Relaxed structures from a DFT study of Si on Ga's site next to a vacancy of Ga in GaN (P63mc)

They can include metastable forms, forms that only their symmetry keeps from distorting, and reference structures, such as a clean host or a free molecule. Many lattices were held, and may come from another functional. Learned potentials proposed many of the starting structures, and made any amorphous part.

A supercell with the defect (76 Ga, 78 N and 1 Si atoms, charge -1, net moment 1 μB), relaxed in HSE06:
155
Lattice="11.1438 -2.7574 5.1846 -1.592 -8.2721 10.3692 6.3679 -5.5148 -10.3692" pbc="T T T"
N 7.965 -6.451 -8.411
Ga 6.375 -7.348 -7.775
N 6.364 -7.353 -5.819
N 9.553 -7.361 -5.817
N 12.732 -7.347 -5.821
N 4.751 -4.615 -5.793
Ga 6.368 -9.191 -5.198
Ga 4.771 -6.439 -5.17
Ga 7.958 -6.433 -5.182
Ga 11.137 -6.43 -5.188
N 6.375 -9.19 -3.261
N 6.367 -3.672 -3.256
N 9.543 -9.194 -3.214
N 12.732 -9.193 -3.224
N 15.914 -9.206 -3.218
N 4.785 -6.451 -3.204
N 7.952 -6.442 -3.213
N 11.141 -6.435 -3.232
N 3.184 -3.679 -3.221
Ga 7.934 -10.104 -2.593
Ga 11.138 -10.115 -2.592
Ga 14.327 -10.115 -2.585
Ga 6.371 -7.383 -2.583
Ga 9.552 -7.35 -2.591
Ga 12.736 -7.353 -2.587
Ga 15.947 -7.342 -2.597
Ga 4.785 -4.597 -2.604
Ga 7.952 -4.59 -2.613
Ga 4.806 -10.104 -2.526
N 6.471 -12.958 -0.692
N 4.912 -9.825 -0.651
N 11.145 -4.597 -0.65
N 11.113 -10.104 -0.635
N 14.316 -10.118 -0.628
N 7.824 -10.015 -0.592
N 6.416 -7.455 -0.578
N 12.732 -7.355 -0.634
N 3.168 -7.333 -0.631
N 9.56 -7.348 -0.637
N 4.802 -4.629 -0.641
N 7.955 -4.603 -0.648
N 3.201 -1.879 -0.633
Ga 7.863 -11.961 -0.002
Ga 14.333 -11.956 0.014
Ga 11.139 -11.947 0.006
Ga 3.252 -9.195 0.003
Si 6.342 -9.174 -0.023
Ga 9.523 -9.179 0.005
Ga 12.724 -9.193 0.003
Ga 4.776 -6.463 -0.004
Ga 7.981 -6.431 0.007
Ga 11.151 -6.43 0.002
Ga 14.33 -6.436 0.009
Ga 3.201 -3.694 -0.003
Ga 6.369 -3.672 -0.004
Ga 9.554 -3.681 -0.014
Ga 1.597 -0.888 -0.007
N 6.372 -9.176 1.781
N 4.779 -6.436 1.95
N 9.557 -3.681 1.936
N 9.553 -14.704 1.952
N 14.341 -11.959 1.964
N 7.958 -11.947 1.953
N 11.152 -11.949 1.962
N 3.184 -9.182 1.953
N 9.547 -9.189 1.952
N 12.736 -9.195 1.955
N 1.589 -6.433 1.956
N 7.968 -6.428 1.957
N 11.146 -6.437 1.955
N 3.193 -3.686 1.955
N 6.373 -3.674 1.955
N 4.759 -11.964 2.106
Ga 4.767 -10.164 2.521
Ga 6.323 -12.859 2.552
Ga 9.544 -12.863 2.583
Ga 12.749 -12.869 2.593
Ga 7.947 -10.119 2.554
Ga 11.143 -10.112 2.591
Ga 14.327 -10.123 2.606
Ga 3.182 -7.357 2.591
Ga 6.37 -7.355 2.56
Ga 9.558 -7.351 2.596
Ga 12.74 -7.355 2.596
Ga 1.596 -4.595 2.589
Ga 4.782 -4.596 2.593
Ga 7.969 -4.586 2.595
Ga 11.152 -4.592 2.592
Ga 3.181 -1.838 2.587
Ga 6.37 -1.83 2.589
N 14.108 -15.759 4.457
N 9.568 -12.863 4.545
N 12.775 -12.858 4.55
N 1.596 -10.111 4.546
N 4.783 -10.081 4.528
N 7.947 -10.103 4.514
N 11.141 -10.109 4.544
N 6.369 -7.363 4.516
N 9.554 -7.357 4.546
N 12.738 -7.356 4.549
N 3.18 -7.345 4.544
N 1.595 -4.593 4.539
N 7.959 -4.605 4.549
N 11.149 -4.612 4.544
N 6.39 -12.884 4.559
N 4.781 -4.596 4.551
Ga 4.778 -11.946 5.118
Ga 12.721 -14.671 5.218
Ga 7.959 -11.95 5.168
Ga 11.165 -11.946 5.181
Ga 3.192 -9.188 5.179
Ga 6.359 -9.195 5.182
Ga 9.543 -9.197 5.172
Ga 12.732 -9.188 5.188
Ga 1.59 -6.428 5.19
Ga 4.776 -6.439 5.178
Ga 7.956 -6.444 5.176
Ga 11.153 -6.436 5.186
Ga 3.183 -3.68 5.19
Ga 6.374 -3.673 5.188
Ga 9.579 -3.718 5.216
N 7.963 -11.944 7.132
N 11.15 -11.948 7.136
N 3.177 -9.182 7.139
N 6.368 -9.19 7.138
N 9.548 -9.195 7.128
N 1.592 -6.414 7.135
N 4.775 -6.436 7.133
N 7.954 -6.438 7.131
N 11.143 -6.438 7.141
N 12.726 -14.706 7.151
Ga 9.555 -12.866 7.767
Ga 12.748 -12.867 7.779
Ga 1.583 -10.104 7.789
Ga 4.766 -10.112 7.764
Ga 7.959 -10.11 7.776
Ga 11.142 -10.11 7.776
Ga 0 -7.361 7.831
Ga 6.364 -7.353 7.779
Ga 9.549 -7.355 7.77
Ga 3.168 -7.344 7.79
N 4.77 -10.106 9.724
N 7.961 -10.108 9.731
N 11.142 -10.107 9.729
N 9.551 -7.354 9.721
N 3.185 -7.315 9.741
N 6.37 -7.346 9.731
Ga 11.147 -11.948 10.367
Ga 3.164 -9.172 10.357
Ga 6.36 -9.187 10.358
Ga 9.557 -9.184 10.382
N 11.14 -11.959 12.302
N 6.367 -9.188 12.309
N 9.56 -9.174 12.333
Ga 7.982 -10.1 12.916
